Relaxed structures: P-3m1 CaMg2Bi2(0001) on P63/mmc MoTe2(0001)

4 cells of CaMg2Bi2(0001) on 7 of MoTe2(0001), with [2-1-10] along [5-4-10]; the film is strained by −0.9% and −0.9% in the plane and +0.6% along its normal. The learned potential PET-MAD placed the film on the substrate, for up to three pairs of terminations. DFT then relaxed up to 6 Å on each side of the interface, with the rest of the substrate held and the rest of the film rigid, and the same atoms of each slab alone.

The interface (24 Bi, 12 Ca, 24 Mg, 28 Mo and 56 Te atoms), relaxed in r2SCAN+rVV10:
144
Lattice="-1.7729 9.2123 0 -7.0916 -6.1415 0 0 0 64" pbc="T T F"
Te -7.097 -2.047 7.712
Te -3.551 -2.047 7.712
Te -5.324 1.024 7.712
Te -1.778 1.024 7.712
Te -7.097 4.094 7.712
Te -3.551 4.094 7.712
Te -1.778 7.165 7.712
Mo -7.099 -4.094 9.501
Mo -5.326 -1.023 9.501
Mo -1.78 -1.023 9.501
Mo -7.099 2.048 9.501
Mo -3.553 2.048 9.501
Mo -5.326 5.119 9.501
Mo -1.78 5.119 9.501
Te -7.098 -2.047 11.295
Te -3.552 -2.047 11.295
Te -5.325 1.023 11.295
Te -1.779 1.023 11.295
Te -7.098 4.094 11.295
Te -3.552 4.094 11.295
Te -1.779 7.165 11.295
Te -7.092 -4.094 14.773
Te -5.319 -1.024 14.773
Te -1.773 -1.024 14.773
Te -7.092 2.047 14.773
Te -3.546 2.047 14.773
Te -5.319 5.118 14.773
Te -1.773 5.118 14.773
Mo -7.092 -2.047 16.568
Mo -3.546 -2.047 16.568
Mo -5.319 1.024 16.568
Mo -1.773 1.024 16.568
Mo -7.092 4.094 16.568
Mo -3.546 4.094 16.568
Mo -1.773 7.165 16.568
Te -7.092 -4.094 18.363
Te -5.319 -1.024 18.363
Te -1.773 -1.024 18.363
Te -7.092 2.047 18.363
Te -3.546 2.047 18.363
Te -5.319 5.118 18.363
Te -1.773 5.118 18.363
Te -7.092 -2.047 21.892
Te -3.546 -2.047 21.892
Te -5.319 1.024 21.892
Te -1.773 1.024 21.892
Te -7.092 4.094 21.892
Te -3.546 4.094 21.892
Te -1.773 7.165 21.892
Mo -7.092 -4.094 23.688
Mo -5.319 -1.024 23.688
Mo -1.773 -1.024 23.688
Mo -7.092 2.047 23.688
Mo -3.546 2.047 23.688
Mo -5.319 5.118 23.688
Mo -1.773 5.118 23.688
Te -7.092 -2.047 25.483
Te -3.546 -2.047 25.483
Te -5.319 1.024 25.483
Te -1.773 1.024 25.483
Te -7.092 4.094 25.483
Te -3.546 4.094 25.483
Te -1.773 7.165 25.483
Te -1.776 5.135 28.927
Te -7.087 -4.082 28.951
Te -5.31 -0.986 28.968
Te -1.786 -1.01 28.976
Te -7.085 2.066 28.954
Te -3.531 2.058 28.965
Te -5.326 5.144 28.96
Mo -7.098 -2.022 30.726
Mo -7.093 4.107 30.749
Mo -3.542 4.113 30.735
Mo -1.769 7.166 30.737
Mo -3.565 -2.036 30.777
Mo -1.751 1.042 30.767
Mo -5.316 1.066 30.766
Te -7.071 -4.052 32.543
Te -5.352 -0.978 32.549
Te -1.766 -1.029 32.547
Te -1.773 5.126 32.507
Te -7.11 2.063 32.555
Te -3.511 2.084 32.556
Te -5.318 5.119 32.558
Mg -6.073 -0.22 35.534
Mg -3.444 7.556 35.533
Mg -2.617 2.882 35.567
Mg -6.99 4.464 35.552
Bi -1.676 5.469 36.344
Bi -4.299 -2.231 36.42
Bi -0.789 0.883 36.388
Bi -5.272 2.371 36.368
Ca -6.991 -2.708 38.293
Ca -3.452 0.352 38.294
Ca -7.9 1.884 38.303
Ca -4.327 4.941 38.298
Bi -6.111 -0.158 40.165
Bi -2.562 2.909 40.163
Bi -6.997 4.446 40.164
Bi -3.455 7.515 40.167
Mg -4.338 -2.208 41.172
Mg -0.792 0.863 41.172
Mg -5.225 2.398 41.172
Mg -1.679 5.469 41.172
Mg -6.108 -0.161 43.134
Mg -2.562 2.91 43.134
Mg -6.995 4.445 43.134
Mg -3.449 7.516 43.134
Bi -4.336 -2.208 44.141
Bi -0.79 0.863 44.141
Bi -5.222 2.398 44.141
Bi -1.676 5.469 44.141
Ca -6.996 -2.72 46.002
Ca -3.45 0.351 46.002
Ca -7.883 1.886 46.002
Ca -4.337 4.957 46.002
Bi -6.11 -0.161 47.862
Bi -2.564 2.909 47.862
Bi -6.997 4.445 47.862
Bi -3.451 7.516 47.862
Mg -4.338 -2.208 48.868
Mg -0.792 0.863 48.868
Mg -5.225 2.398 48.868
Mg -1.679 5.469 48.868
Mg -6.108 -0.161 50.831
Mg -2.562 2.91 50.831
Mg -6.995 4.445 50.831
Mg -3.449 7.516 50.831
Bi -4.336 -2.208 51.837
Bi -0.79 0.863 51.837
Bi -5.222 2.398 51.837
Bi -1.676 5.469 51.837
Ca -6.992 -2.721 53.709
Ca -3.446 0.35 53.709
Ca -7.878 1.886 53.709
Ca -4.332 4.956 53.709
Bi -6.108 -0.163 55.688
Bi -2.562 2.908 55.688
Bi -6.995 4.444 55.688
Bi -3.449 7.514 55.688
Mg -4.338 -2.207 56.343
Mg -0.792 0.863 56.343
Mg -5.225 2.399 56.343
Mg -1.679 5.47 56.343

The strained slab of P-3m1 CaMg2Bi2(0001) alone (24 Bi, 12 Ca and 24 Mg atoms), relaxed in r2SCAN+rVV10:
60
Lattice="-1.7729 9.2123 0 -7.0916 -6.1415 0 0 0 34.56" pbc="T T F"
Mg -6.117 -0.144 6.938
Mg -2.571 2.927 6.938
Mg -7.003 4.462 6.938
Mg -3.457 7.533 6.938
Bi -4.342 -2.192 7.593
Bi -0.796 0.878 7.593
Bi -5.228 2.414 7.593
Bi -1.683 5.484 7.593
Ca -6.999 -2.708 9.573
Ca -3.453 0.363 9.573
Ca -7.885 1.899 9.573
Ca -4.34 4.969 9.573
Bi -6.112 -0.147 11.444
Bi -2.566 2.924 11.444
Bi -6.998 4.46 11.444
Bi -3.452 7.53 11.444
Mg -4.338 -2.194 12.45
Mg -0.793 0.876 12.45
Mg -5.225 2.412 12.45
Mg -1.679 5.483 12.45
Mg -6.108 -0.147 14.413
Mg -2.562 2.924 14.413
Mg -6.995 4.459 14.413
Mg -3.449 7.53 14.413
Bi -4.336 -2.194 15.419
Bi -0.79 0.877 15.419
Bi -5.222 2.412 15.419
Bi -1.677 5.483 15.419
Ca -6.997 -2.706 17.28
Ca -3.451 0.365 17.28
Ca -7.883 1.9 17.28
Ca -4.337 4.971 17.28
Bi -6.11 -0.148 19.14
Bi -2.565 2.923 19.14
Bi -6.997 4.459 19.14
Bi -3.451 7.529 19.14
Mg -4.338 -2.194 20.147
Mg -0.793 0.876 20.147
Mg -5.225 2.412 20.147
Mg -1.679 5.483 20.147
Mg -6.108 -0.147 22.109
Mg -2.562 2.924 22.109
Mg -6.995 4.459 22.109
Mg -3.449 7.53 22.109
Bi -4.336 -2.194 23.116
Bi -0.79 0.877 23.116
Bi -5.222 2.412 23.116
Bi -1.677 5.483 23.116
Ca -6.992 -2.707 24.987
Ca -3.446 0.364 24.987
Ca -7.878 1.899 24.987
Ca -4.332 4.97 24.987
Bi -6.108 -0.149 26.967
Bi -2.562 2.922 26.967
Bi -6.995 4.457 26.967
Bi -3.449 7.528 26.967
Mg -4.338 -2.193 27.622
Mg -0.792 0.877 27.622
Mg -5.225 2.413 27.622
Mg -1.679 5.484 27.622
